Relaxed crystal structures

HoClF2 (P42/mnm), relaxed in r2SCAN:
{"group": "P4_2/mnm", "cell": {"a": 5.501, "c": 11.157}, "sites": [["Ho", "4e", 0, 0, 0.1823], ["Cl", "4f", 0.2222, 0.2222, 0], ["F", "8j", 0.2255, 0.2255, 0.2928]]}

NaLiF2 (Fd-3m), relaxed in r2SCAN:
{"group": "Fd-3m", "origin": 2, "cell": {"a": 8.619}, "sites": [["Na", "16d", 0.5, 0.5, 0.5], ["Li", "16c", 0, 0, 0], ["F", "32e", 0.2412, 0.2412, 0.2412]]}

NaLiF2 (I41/amd), relaxed in r2SCAN:
{"group": "I4_1/amd", "origin": 1, "cell": {"a": 4.396, "c": 8.413}, "sites": [["Na", "4a", 0, 0, 0], ["Li", "4b", 0, 0, 0.5], ["F", "8e", 0, 0, 0.2688]]}

NaLiF2 (P-3m1), relaxed in r2SCAN:
{"group": "P-3m1", "cell": {"a": 2.976, "c": 5.225}, "sites": [["Na", "1a", 0, 0, 0], ["Li", "1b", 0, 0, 0.5], ["F", "2d", "1/3", "2/3", 0.2767]]}
